Relaxed structures from a DFT study of the fcc Cu(111) / 15 atomic planes of Ta-terminated rock-salt TaN(111) / fcc Cu(111) junction

They can include metastable forms and reference structures, such as a clean host or a free molecule. Learned potentials proposed many of the starting structures, and made any amorphous part.

The stack (Cu129N63Ta72), relaxed in r2SCAN under constraints:
264
Lattice="9.1866 0 0 -4.5933 7.9558 0 0 0 53" pbc="T T F"
Cu 5.3 0.204 6.5
Cu 2.827 0.816 6.5
Cu 0.353 1.428 6.5
Cu 7.067 2.04 6.5
Cu 4.593 2.652 6.5
Cu 2.12 3.264 6.5
Cu -0.353 3.876 6.5
Cu 6.36 4.488 6.5
Cu 3.887 5.1 6.5
Cu 1.413 5.712 6.5
Cu -1.06 6.324 6.5
Cu -3.533 6.936 6.5
Cu 3.18 7.548 6.5
Cu 1.413 0.408 8.553
Cu 8.127 1.02 8.553
Cu 5.653 1.632 8.553
Cu 3.18 2.244 8.553
Cu 0.707 2.856 8.553
Cu -1.767 3.468 8.553
Cu 4.947 4.08 8.553
Cu 2.473 4.692 8.553
Cu 0 5.304 8.553
Cu -2.473 5.916 8.553
Cu 4.24 6.528 8.553
Cu 1.767 7.14 8.553
Cu -0.707 7.752 8.553
Cu 6.712 0.586 10.563
Cu 4.203 1.227 10.565
Cu 1.739 1.832 10.618
Cu -0.69 2.454 10.581
Cu 6.012 3.073 10.569
Cu 3.504 3.681 10.578
Cu 1.053 4.279 10.593
Cu -1.406 4.909 10.617
Cu 5.297 5.505 10.639
Cu 2.825 6.092 10.604
Cu 0.339 6.709 10.582
Cu -2.131 7.339 10.644
Cu 4.588 7.947 10.637
Cu 5.229 0.205 12.529
Cu 7.1 2.001 12.526
Cu 4.581 2.707 12.533
Cu 3.12 7.448 12.648
Cu 2.747 0.888 12.688
Cu 0.281 1.413 12.734
Cu 2.098 3.29 12.672
Cu -0.326 3.864 12.674
Cu 6.458 4.494 12.672
Cu 3.899 5.048 12.713
Cu 1.366 5.695 12.654
Cu -1.047 6.383 12.749
Cu -3.547 6.927 12.73
Cu 5.645 1.657 14.368
Cu 3.37 2.609 14.736
Cu -1.546 3.066 14.721
Cu 1.228 7.134 14.7
Cu 3.632 0.175 14.827
Cu 7.838 0.618 14.77
Cu 0.876 2.788 14.831
Cu 5.333 4.08 14.767
Cu 2.352 4.868 14.79
Cu -0.18 5.14 14.839
Cu -2.394 6.042 14.847
Cu 4.247 6.354 14.805
Cu 1.185 0.415 14.853
Ta 5.482 1.533 16.831
Ta 3.947 4.206 16.925
Ta -2.099 4.255 16.941
Ta 2.493 6.82 16.91
Ta -0.53 1.615 16.964
Ta 2.497 1.589 16.995
Ta 1.004 4.242 17.018
Ta -3.633 6.865 17.028
Ta -0.506 6.852 17.032
N 7.021 2.446 18.126
N 4.172 2.505 18.249
N 5.497 5.049 18.195
N -2.162 7.735 18.232
N 3.983 7.744 18.182
N 1.13 7.862 18.238
N 0.92 2.441 18.276
N -0.634 5.012 18.253
N 2.591 5.184 18.311
Ta 4.032 0.65 19.365
Ta 2.525 3.323 19.377
Ta 0.909 6.032 19.387
Ta -2.167 5.939 19.548
Ta 0.869 0.66 19.578
Ta 7.269 0.806 19.559
Ta -0.662 3.261 19.57
Ta 5.72 3.421 19.608
Ta 4.177 6.067 19.638
N 5.525 1.528 20.628
N 2.436 6.877 20.614
N 2.556 1.631 20.741
N 1.039 4.233 20.714
N 3.974 4.174 20.735
N -0.511 6.907 20.749
N -0.349 1.693 21.049
N -1.871 4.348 21.007
N -3.386 7.031 20.983
Ta 7.058 2.438 22.033
Ta 5.567 5.154 21.989
Ta 4.018 7.722 22.03
Ta 4.169 2.443 22.144
Ta 2.58 5.238 22.137
Ta 1.095 7.84 22.132
Ta -0.246 5.246 22.21
Ta -1.781 7.947 22.201
Ta 1.2 2.629 22.272
N 1.029 0.687 23.217
N -0.569 3.413 23.317
N -2.007 6.031 23.263
N 5.771 3.475 23.413
N 7.281 0.809 23.518
N 2.834 3.51 23.543
N 4.232 6.082 23.515
N 1.205 6.199 23.625
N 4.348 0.815 23.662
Ta 1.097 4.278 24.613
Ta 2.603 1.602 24.679
Ta -0.205 1.759 24.659
Ta -3.277 7.087 24.697
Ta 4.383 4.254 24.825
Ta -1.864 4.414 24.797
Ta -0.523 6.907 24.771
Ta 5.806 1.849 24.895
Ta 2.757 7.022 24.874
N 2.689 5.157 25.929
N 1.135 7.861 25.906
N 8.919 0.024 26.016
N 1.243 2.609 26.06
N 4.054 2.564 26.079
N 7.537 2.575 26.066
N -0.182 5.191 26.099
N 5.669 5.367 26.08
N 2.707 0.041 26.186
Ta 5.811 3.443 27.185
Ta -1.857 6.085 27.159
Ta 4.451 0.884 27.325
Ta 7.277 0.796 27.371
Ta -0.203 3.467 27.432
Ta 2.632 3.598 27.435
Ta 1.343 6.21 27.363
Ta 4.067 6.244 27.359
Ta 1.092 0.904 27.47
N 2.812 1.667 28.475
N 4.381 4.412 28.515
N -3.371 6.961 28.501
N -0.382 7.043 28.534
N -1.901 4.407 28.577
N 5.764 1.839 28.748
N -0.52 1.824 28.764
N 1.061 4.556 28.811
N 2.642 7.121 28.894
Ta 8.977 0.03 29.877
Ta 1.252 2.61 29.871
Ta 4.05 2.729 29.911
Ta 2.789 5.188 29.91
Ta 2.638 0.018 29.959
Ta 5.77 5.35 30.005
Ta -0.556 5.453 30.019
Ta 5.561 0.014 30.052
Ta 7.184 2.807 30.097
N 7.282 0.872 31.086
N -0.272 3.576 31.099
N 1.197 6.11 31.148
N 4.098 6.304 31.239
N 5.555 3.552 31.306
N 1.093 0.973 31.405
N 4.09 1.057 31.37
N 2.589 3.581 31.386
N -2.006 6.321 31.469
Ta -0.623 1.93 32.516
Ta -1.93 4.395 32.523
Ta -0.312 7.146 32.493
Ta 2.475 7.22 32.533
Ta 5.806 1.812 32.576
Ta 0.971 4.514 32.575
Ta 4.214 4.59 32.586
Ta -3.617 7.044 32.636
Ta 2.65 1.896 32.744
N 2.62 0.035 33.757
N 8.679 0.144 33.785
N 0.98 2.712 33.799
N 2.613 5.361 33.79
N 4.288 2.782 33.91
N -0.586 5.414 33.863
N 5.634 0.183 33.961
N 7.086 2.814 34.026
N 5.745 5.23 33.954
Ta 1.063 6.264 34.963
Ta 1.074 0.959 35.075
Ta 4.064 0.967 35.148
Ta 7.244 0.998 35.136
Ta -0.43 3.638 35.116
Ta 2.58 3.568 35.09
Ta -2.061 6.342 35.15
Ta 4.127 6.284 35.07
Ta 5.586 3.627 35.496
Cu 8.921 0.373 37.246
Cu 1.212 2.46 37.233
Cu 0.877 4.839 37.194
Cu 2.406 6.9 37.168
Cu -0.091 7.159 37.189
Cu 2.283 0.132 37.268
Cu 5.877 1.294 37.27
Cu 3.652 2.263 37.31
Cu -1.287 2.602 37.305
Cu 3.44 4.655 37.251
Cu -1.604 5.015 37.276
Cu 5.415 6.079 37.297
Cu 7.361 0.264 39.267
Cu 4.821 0.777 39.339
Cu 1.872 3.878 39.27
Cu -0.608 4.368 39.345
Cu 3.587 5.823 39.327
Cu 1.077 6.305 39.282
Cu -1.425 6.82 39.281
Cu 2.452 1.442 39.354
Cu 0.007 1.978 39.352
Cu 6.651 2.633 39.357
Cu 4.279 3.327 39.358
Cu 6.062 5.036 39.367
Cu -3.83 7.542 39.352
Cu 3.517 0.364 41.385
Cu 1.069 1.006 41.406
Cu 7.776 1.627 41.384
Cu 5.293 2.223 41.389
Cu 2.844 2.843 41.385
Cu 0.402 3.447 41.384
Cu -2.095 4.06 41.393
Cu 4.599 4.7 41.391
Cu 2.135 5.3 41.357
Cu -0.334 5.891 41.361
Cu -2.821 6.509 41.388
Cu 3.88 7.164 41.378
Cu 1.412 7.739 41.356
Cu 8.835 0.594 43.426
Cu 6.362 1.206 43.426
Cu 3.889 1.818 43.426
Cu 1.415 2.43 43.426
Cu -1.058 3.042 43.426
Cu 5.655 3.654 43.426
Cu 3.182 4.265 43.426
Cu 0.709 4.877 43.426
Cu -1.764 5.489 43.426
Cu 4.949 6.101 43.426
Cu 2.475 6.713 43.426
Cu 0.002 7.325 43.426
Cu -2.471 7.937 43.426
Cu 7.422 0.186 45.479
Cu 4.949 0.798 45.479
Cu 2.475 1.41 45.479
Cu 0.002 2.022 45.479
Cu 6.715 2.634 45.479
Cu 4.242 3.246 45.479
Cu 1.769 3.857 45.479
Cu -0.704 4.469 45.479
Cu 6.009 5.081 45.479
Cu 3.535 5.693 45.479
Cu 1.062 6.305 45.479
Cu -1.411 6.917 45.479
Cu -3.884 7.529 45.479

The stack (Cu128N63Ta72), relaxed in r2SCAN under constraints:
263
Lattice="9.1866 0 0 -4.5933 7.9558 0 0 0 53" pbc="T T F"
Cu 5.3 0.204 6.5
Cu 2.827 0.816 6.5
Cu 0.353 1.428 6.5
Cu 7.067 2.04 6.5
Cu 4.593 2.652 6.5
Cu 2.12 3.264 6.5
Cu -0.353 3.876 6.5
Cu 6.36 4.488 6.5
Cu 3.887 5.1 6.5
Cu 1.413 5.712 6.5
Cu -1.06 6.324 6.5
Cu -3.533 6.936 6.5
Cu 3.18 7.548 6.5
Cu 1.413 0.408 8.553
Cu 8.127 1.02 8.553
Cu 5.653 1.632 8.553
Cu 3.18 2.244 8.553
Cu 0.707 2.856 8.553
Cu -1.767 3.468 8.553
Cu 4.947 4.08 8.553
Cu 2.473 4.692 8.553
Cu 0 5.304 8.553
Cu -2.473 5.916 8.553
Cu 4.24 6.528 8.553
Cu 1.767 7.14 8.553
Cu -0.707 7.752 8.553
Cu 6.712 0.564 10.593
Cu 4.227 1.222 10.597
Cu 1.745 1.835 10.624
Cu -0.726 2.423 10.617
Cu 5.991 3.026 10.586
Cu 3.503 3.664 10.595
Cu 1.013 4.274 10.602
Cu -1.431 4.882 10.591
Cu 5.302 5.506 10.585
Cu 2.818 6.099 10.591
Cu 0.343 6.721 10.57
Cu -2.106 7.362 10.595
Cu 4.595 7.942 10.619
Cu 5.231 0.177 12.62
Cu 6.999 1.901 12.64
Cu 4.528 2.696 12.644
Cu 6.31 4.402 12.603
Cu 3.934 5.097 12.614
Cu 1.397 5.736 12.621
Cu -1.044 6.275 12.623
Cu -3.418 6.94 12.639
Cu 2.825 0.897 12.706
Cu 0.325 1.408 12.698
Cu 2.01 3.343 12.667
Cu -0.475 3.825 12.702
Cu 3.215 7.467 12.689
Cu 5.118 1.577 14.694
Cu 2.953 2.627 14.747
Cu 7.012 3.071 14.719
Cu 2.675 5.043 14.67
Cu 0.154 5.225 14.711
Cu -2.305 5.48 14.66
Cu 4.63 6.454 14.675
Cu 1.651 7.285 14.713
Cu -0.912 7.558 14.723
Cu 1.467 0.52 14.792
Cu 8.124 0.825 14.793
Cu 0.439 2.838 14.81
Ta 4.879 4.069 16.4
Ta 1.767 4.04 16.85
Ta -2.775 6.717 16.836
Ta 3.297 6.683 16.845
Ta 3.384 1.322 16.925
Ta 6.429 1.313 16.896
Ta -1.208 4.097 16.854
Ta 0.282 6.697 16.881
Ta 0.288 1.344 17.04
N 4.898 2.485 17.856
N 3.424 4.855 17.991
N 6.348 4.873 17.98
N 1.92 2.336 18.094
N -1.343 2.377 18.065
N 0.287 4.947 18.162
N 4.856 7.337 18.172
N -1.251 7.419 18.221
N 1.794 7.445 18.227
Ta 1.766 0.487 19.279
Ta 7.962 0.522 19.274
Ta 4.861 0.601 19.291
Ta 0.286 3.114 19.347
Ta 3.441 3.137 19.399
Ta 6.318 3.135 19.399
Ta 4.917 5.538 19.429
Ta -1.289 5.621 19.514
Ta 1.853 5.629 19.498
N 3.421 6.686 20.48
N 0.283 6.761 20.515
N 0.318 1.306 20.635
N 3.294 1.251 20.698
N 6.384 1.265 20.717
N -2.824 6.733 20.666
N -1.215 3.72 20.773
N 1.769 3.771 20.812
N 4.825 3.846 20.913
Ta -2.714 4.837 21.827
Ta 0.22 4.924 21.939
Ta 3.22 4.947 21.927
Ta 1.898 7.325 21.957
Ta 4.746 7.481 22
Ta 7.992 1.937 22.071
Ta 4.726 2.072 22.145
Ta -1.204 7.393 22.06
Ta 1.786 2.023 22.151
N 6.39 3.017 23.103
N 0.223 3.165 23.178
N 4.831 5.593 23.21
N 5.053 0.332 23.267
N 3.262 3.167 23.291
N 1.725 0.128 23.374
N -1.407 5.538 23.361
N 1.795 5.578 23.421
N 7.841 0.222 23.504
Ta 3.344 1.175 24.43
Ta 0.17 6.546 24.399
Ta 0.251 1.314 24.53
Ta -1.374 3.687 24.603
Ta 4.91 3.776 24.604
Ta 6.386 1.364 24.665
Ta 1.7 3.726 24.694
Ta -2.985 6.349 24.684
Ta 3.402 6.402 24.742
N 0.182 4.766 25.763
N -1.331 7.37 25.794
N 1.719 7.387 25.752
N 1.853 1.876 25.859
N 3.285 4.575 25.929
N -4.282 7.535 25.885
N 4.702 1.978 25.964
N 8.017 1.97 26.031
N 6.428 4.699 26.029
Ta 6.354 2.859 27.075
Ta 4.767 5.665 27.142
Ta 4.805 0.093 27.228
Ta 7.87 0.072 27.18
Ta 3.129 2.9 27.247
Ta 0.389 2.99 27.163
Ta 1.723 5.612 27.213
Ta -1.116 5.66 27.217
Ta 1.816 0.251 27.302
N 6.391 1.13 28.39
N 0.106 1.211 28.398
N -1.266 3.79 28.366
N 4.825 3.806 28.356
N -2.806 6.248 28.448
N 3.478 1.216 28.527
N 3.316 6.385 28.646
N 1.796 3.884 28.664
N 0.319 6.413 28.728
Ta 1.764 1.932 29.711
Ta -4.2 7.399 29.697
Ta -1.383 7.365 29.691
Ta 5.006 2.11 29.821
Ta 7.856 2.077 29.836
Ta 6.381 4.528 29.826
Ta 0.128 4.558 29.906
Ta 3.484 4.584 29.909
Ta 1.838 7.497 29.906
N 1.806 5.561 30.883
N 4.724 0.256 31.066
N 8.122 0.258 31.123
N 3.28 2.745 31.092
N -1.342 5.685 31.086
N 4.958 5.694 31.1
N 1.823 0.259 31.167
N 0.366 2.752 31.151
N 6.411 2.894 31.383
Ta 6.411 0.949 32.349
Ta -1.096 3.876 32.343
Ta 1.848 3.916 32.388
Ta 4.732 3.869 32.358
Ta 0.396 6.378 32.389
Ta 3.239 6.375 32.392
Ta 0.342 1.097 32.547
Ta 3.337 1.099 32.506
Ta -2.777 6.47 32.512
N 4.93 2.037 33.585
N 7.916 2.038 33.576
N 6.41 4.618 33.583
N 1.852 2.189 33.694
N -1.097 7.214 33.71
N 4.725 7.229 33.711
N 0.424 4.724 33.867
N 3.238 4.747 33.881
N 1.816 7.166 33.882
Ta 1.834 0.243 34.779
Ta 4.881 0.297 34.945
Ta 0.262 2.862 34.947
Ta 6.424 2.894 34.889
Ta -1.267 5.485 34.947
Ta 4.94 5.531 34.949
Ta 7.917 0.301 34.952
Ta 3.421 2.897 34.953
Ta 1.828 5.543 35.407
Cu 3.17 0.844 37.024
Cu 0.631 1.106 37.022
Cu -2.928 6.734 37.023
Cu 7.585 2.009 37.071
Cu 5.075 2.316 37.067
Cu 2.069 3.093 37.116
Cu -0.088 4.156 37.13
Cu 6.598 4.347 37.071
Cu 3.989 4.58 37.129
Cu -0.428 6.562 37.107
Cu 3.821 6.978 37.112
Cu 1.574 7.888 37.13
Cu 4.691 0.967 39.11
Cu -0.258 2.357 39.113
Cu 6.408 2.888 39.14
Cu 5.605 5.335 39.111
Cu 7.236 0.46 39.189
Cu 2.141 1.638 39.156
Cu 3.891 3.378 39.183
Cu 1.433 4.159 39.191
Cu -1.093 4.817 39.186
Cu 3.194 5.895 39.183
Cu 0.811 6.553 39.186
Cu -1.723 7.203 39.156
Cu -4.162 7.771 39.156
Cu 1.811 0.228 41.223
Cu 8.55 0.87 41.217
Cu 6.053 1.45 41.194
Cu 3.589 2.027 41.214
Cu 1.117 2.679 41.214
Cu -1.371 3.293 41.195
Cu 5.339 3.898 41.193
Cu 2.874 4.5 41.223
Cu 0.384 5.127 41.224
Cu -2.114 5.745 41.214
Cu 4.627 6.359 41.212
Cu 2.172 6.968 41.223
Cu -0.312 7.558 41.212
Cu 5.696 0.028 43.256
Cu 3.222 0.64 43.256
Cu 0.749 1.252 43.256
Cu 7.462 1.864 43.256
Cu 4.989 2.476 43.256
Cu 2.516 3.088 43.256
Cu 0.043 3.7 43.256
Cu -2.431 4.312 43.256
Cu 4.282 4.924 43.256
Cu 1.809 5.536 43.256
Cu -0.664 6.148 43.256
Cu -3.137 6.76 43.256
Cu 3.576 7.372 43.256
Cu 7.109 0.436 45.309
Cu 4.636 1.048 45.309
Cu 2.163 1.66 45.309
Cu -0.311 2.272 45.309
Cu 6.402 2.884 45.309
Cu 3.929 3.496 45.309
Cu 1.456 4.108 45.309
Cu -1.017 4.72 45.309
Cu 5.696 5.332 45.309
Cu 3.222 5.944 45.309
Cu 0.749 6.556 45.309
Cu -1.724 7.168 45.309
Cu -4.197 7.78 45.309

The stack (Cu128N63Ta72), relaxed in r2SCAN under constraints:
263
Lattice="9.1866 0 0 -4.5933 7.9558 0 0 0 53" pbc="T T F"
Cu 5.3 0.204 6.5
Cu 2.827 0.816 6.5
Cu 0.353 1.428 6.5
Cu 7.067 2.04 6.5
Cu 4.593 2.652 6.5
Cu 2.12 3.264 6.5
Cu -0.353 3.876 6.5
Cu 6.36 4.488 6.5
Cu 3.887 5.1 6.5
Cu 1.413 5.712 6.5
Cu -1.06 6.324 6.5
Cu -3.533 6.936 6.5
Cu 3.18 7.548 6.5
Cu 1.413 0.408 8.553
Cu 8.127 1.02 8.553
Cu 5.653 1.632 8.553
Cu 3.18 2.244 8.553
Cu 0.707 2.856 8.553
Cu -1.767 3.468 8.553
Cu 4.947 4.08 8.553
Cu 2.473 4.692 8.553
Cu 0 5.304 8.553
Cu -2.473 5.916 8.553
Cu 4.24 6.528 8.553
Cu 1.767 7.14 8.553
Cu -0.707 7.752 8.553
Cu 6.711 0.588 10.594
Cu 4.226 1.212 10.596
Cu 1.751 1.826 10.614
Cu -0.706 2.435 10.587
Cu 5.988 3.054 10.566
Cu 3.506 3.667 10.601
Cu 1.043 4.274 10.602
Cu -1.414 4.902 10.599
Cu 5.293 5.509 10.592
Cu 2.823 6.102 10.595
Cu 0.35 6.734 10.604
Cu -2.117 7.344 10.609
Cu 4.591 7.936 10.603
Cu 7.019 2.043 12.576
Cu 4.559 2.665 12.615
Cu 6.351 4.458 12.603
Cu 1.409 5.697 12.635
Cu 5.289 0.247 12.674
Cu 2.808 0.846 12.679
Cu 0.305 1.364 12.663
Cu 2.067 3.27 12.691
Cu -0.411 3.836 12.655
Cu 3.918 5.089 12.66
Cu -1.025 6.335 12.693
Cu -3.479 6.912 12.667
Cu 3.165 7.505 12.667
Cu 5.934 3.016 14.638
Cu 7.783 1.105 14.655
Cu 3.29 2.406 14.721
Cu 0.59 2.702 14.699
Cu 2.595 4.785 14.693
Cu 0.061 5.111 14.688
Cu -2.373 5.604 14.689
Cu 4.342 6.572 14.706
Cu 1.634 7.131 14.685
Cu -0.733 7.844 14.748
Cu 1.444 0.378 14.789
Ta 5.936 1.144 16.637
Ta -1.58 3.812 16.562
Ta 4.415 3.905 16.645
Ta 1.417 3.886 16.847
Ta -0.124 1.182 16.863
Ta -3.225 6.52 16.913
Ta -0.06 6.5 16.866
Ta 2.92 6.492 16.853
Ta 2.926 1.197 16.997
N 7.433 2.113 17.932
N 6.044 4.631 17.887
N 4.641 2.217 17.98
N -0.254 4.647 18.045
N 1.289 2.169 18.118
N 3.023 4.765 18.131
N -1.625 7.229 18.076
N 1.464 7.502 18.117
N 4.383 7.388 18.163
Ta 2.984 2.918 19.224
Ta 1.344 5.633 19.224
Ta 1.442 0.312 19.274
Ta 4.418 0.387 19.252
Ta -0.284 2.927 19.411
Ta 6.077 3.049 19.373
Ta -1.772 5.528 19.387
Ta 4.646 5.581 19.411
Ta 7.559 0.486 19.454
N 2.937 6.487 20.396
N 1.445 3.845 20.523
N 5.857 1.201 20.648
N 2.894 1.261 20.623
N -0.145 6.557 20.618
N 0.068 1.182 20.721
N 4.375 3.768 20.671
N -3.114 6.682 20.741
N -1.58 3.948 20.841
Ta 7.526 2.028 21.798
Ta 5.918 4.81 21.85
Ta 2.905 4.872 21.943
Ta 1.518 7.341 21.939
Ta 4.334 7.348 21.928
Ta 1.447 2.21 22.05
Ta 0.092 4.796 21.976
Ta 4.392 2.005 22.063
Ta -1.586 7.57 22.06
N 6.036 2.983 23.114
N -1.604 5.647 23.105
N 1.313 0.269 23.214
N -0.285 3.048 23.209
N 4.682 0.262 23.342
N 7.519 0.482 23.325
N 3.094 3.162 23.283
N 4.552 5.637 23.309
N 1.369 5.69 23.428
Ta 2.975 1.24 24.433
Ta 1.409 3.758 24.444
Ta 2.979 6.596 24.409
Ta -0.012 1.347 24.514
Ta 4.668 3.882 24.606
Ta -1.765 3.971 24.561
Ta -3.018 6.487 24.596
Ta 5.975 1.384 24.668
Ta -0.267 6.549 24.669
N 2.957 4.802 25.746
N 1.482 7.412 25.705
N 1.491 2.121 25.83
N 7.686 2.157 25.817
N -0.04 4.696 25.764
N 4.498 7.447 25.758
N 4.265 2.216 25.917
N -1.78 7.632 25.965
N 5.909 4.903 26.066
Ta 4.57 0.39 27.047
Ta 6.01 2.952 27.014
Ta -1.545 5.75 27.035
Ta 7.527 0.354 27.17
Ta 1.216 0.493 27.243
Ta -0.037 3.056 27.204
Ta 2.752 3.158 27.238
Ta 1.447 5.728 27.173
Ta 4.276 5.808 27.256
N 2.993 1.256 28.276
N 4.505 3.905 28.258
N -3.144 6.567 28.275
N -1.732 3.992 28.406
N 5.91 1.339 28.485
N -0.213 6.666 28.483
N -0.387 1.437 28.623
N 1.172 4.124 28.663
N 2.695 6.744 28.693
Ta 1.394 2.192 29.66
Ta 2.932 4.833 29.68
Ta 5.774 4.94 29.742
Ta 4.476 7.529 29.679
Ta 4.268 2.31 29.767
Ta -1.873 7.594 29.766
Ta 7.226 2.352 29.895
Ta -0.418 4.997 29.916
Ta 1.113 7.634 29.92
N 7.476 0.449 30.922
N -0.188 3.087 30.863
N 1.356 5.734 30.937
N 1.161 0.559 31.175
N 4.088 0.64 31.231
N 2.692 3.209 31.173
N 5.649 3.298 31.247
N -2.036 5.906 31.232
N 4.226 5.863 31.15
Ta 5.85 1.402 32.262
Ta -1.778 4.034 32.314
Ta -0.286 6.699 32.257
Ta -0.493 1.54 32.365
Ta 1.006 4.124 32.366
Ta 2.599 6.799 32.382
Ta 2.574 1.498 32.528
Ta 4.154 4.168 32.534
Ta -3.53 6.756 32.525
N 4.278 2.277 33.586
N 5.872 4.893 33.622
N -1.827 7.581 33.588
N 7.205 2.378 33.742
N -0.46 5.032 33.735
N 2.479 5.032 33.704
N 1.053 7.701 33.664
N 4.103 7.784 33.703
N 0.992 2.431 33.773
Ta 4.172 5.898 34.78
Ta 1.174 0.588 34.881
Ta 2.697 3.241 34.893
Ta 4.13 0.606 34.951
Ta 7.173 0.566 34.968
Ta 5.632 3.225 34.968
Ta -2.011 5.939 34.971
Ta 1.056 5.97 34.971
Ta -0.463 3.275 35.065
Cu 3.958 4.447 37.036
Cu -3.706 6.466 37.047
Cu 2.963 6.766 37.033
Cu -0.172 0.811 37.072
Cu 4.301 2.074 37.124
Cu 1.809 2.227 37.132
Cu 1.515 4.663 37.11
Cu 0.739 7.683 37.123
Cu -1.809 7.932 37.113
Cu 6.735 1.806 37.188
Cu 6.487 4.227 37.16
Cu -0.701 5.685 37.186
Cu -0.451 3.227 37.536
Cu 7.926 0.374 39.201
Cu 5.52 1.021 39.249
Cu 3.075 1.564 39.236
Cu 4.904 3.466 39.173
Cu 2.444 3.965 39.225
Cu -2.525 5.393 39.245
Cu 4.137 5.891 39.162
Cu 1.657 6.439 39.16
Cu -0.768 7.139 39.243
Cu -3.33 7.767 39.169
Cu 0.608 2.164 39.361
Cu 7.281 2.876 39.377
Cu -0.042 4.679 39.371
Cu 4.137 0.588 41.312
Cu 1.678 1.181 41.321
Cu -0.823 1.792 41.328
Cu 5.881 2.418 41.324
Cu 3.451 3.028 41.288
Cu 0.979 3.641 41.334
Cu -1.523 4.284 41.337
Cu 5.197 4.879 41.264
Cu 2.728 5.478 41.26
Cu 0.259 6.118 41.319
Cu -2.229 6.733 41.294
Cu 4.482 7.316 41.257
Cu 2.008 7.914 41.28
Cu 2.714 0.17 43.348
Cu 0.241 0.782 43.348
Cu 6.954 1.394 43.348
Cu 4.481 2.006 43.348
Cu 2.007 2.618 43.348
Cu -0.466 3.23 43.348
Cu 6.247 3.842 43.348
Cu 3.774 4.454 43.348
Cu 1.301 5.066 43.348
Cu -1.173 5.678 43.348
Cu 5.541 6.29 43.348
Cu 3.067 6.902 43.348
Cu 0.594 7.514 43.348
Cu 8.014 0.374 45.401
Cu 5.541 0.986 45.401
Cu 3.067 1.598 45.401
Cu 0.594 2.21 45.401
Cu 7.307 2.822 45.401
Cu 4.834 3.434 45.401
Cu 2.361 4.046 45.401
Cu -0.113 4.658 45.401
Cu -2.586 5.27 45.401
Cu 4.127 5.882 45.401
Cu 1.654 6.494 45.401
Cu -0.819 7.106 45.401
Cu -3.292 7.718 45.401
